Relaxed crystal structures

NdFeSi3 (I4mm), relaxed in r2SCAN+rVV10:
{"group": "I4mm", "cell": {"a": 4.103, "c": 9.687}, "sites": [["Nd", "2a", 0, 0, 0], ["Fe", "2a", 0, 0, 0.3409], ["Si", "2a", 0, 0, 0.5701], ["Si", "4b", 0, 0.5, 0.2445]]}

NdRuSi3 (I4mm), relaxed in r2SCAN+rVV10:
{"group": "I4mm", "cell": {"a": 4.205, "c": 9.91}, "sites": [["Nd", "2a", 0, 0, 0], ["Ru", "2a", 0, 0, 0.3433], ["Si", "2a", 0, 0, 0.5792], ["Si", "4b", 0, 0.5, 0.2376]]}

GdRhZn4 (F-43m), relaxed in r2SCAN+rVV10:
{"group": "F-43m", "cell": {"a": 7.184}, "sites": [["Gd", "4a", 0, 0, 0], ["Rh", "4c", 0.25, 0.25, 0.25], ["Zn", "16e", 0.6235, 0.6235, 0.6235]]}

GdRhZn4 (P-6m2), relaxed in r2SCAN+rVV10:
{"group": "P-6m2", "cell": {"a": 5.183, "c": 4.263}, "sites": [["Gd", "1a", 0, 0, 0], ["Rh", "1c", "1/3", "2/3", 0], ["Zn", "1e", "2/3", "1/3", 0], ["Zn", "3k", 0.4984, 0.5016, 0.5]]}

MnPd (P4/mmm), relaxed in r2SCAN+rVV10:
{"group": "P4/mmm", "cell": {"a": 2.835, "c": 3.618}, "sites": [["Mn", "1a", 0, 0, 0], ["Pd", "1d", 0.5, 0.5, 0.5]]}

ZrCoGe (Pnma), relaxed in r2SCAN+rVV10:
{"group": "Pnma", "cell": {"a": 6.518, "b": 4.021, "c": 7.082}, "sites": [["Zr", "4c", 0.002, 0.25, 0.2056], ["Co", "4c", 0.35, 0.25, 0.9305], ["Ge", "4c", 0.2222, 0.25, 0.6004]]}
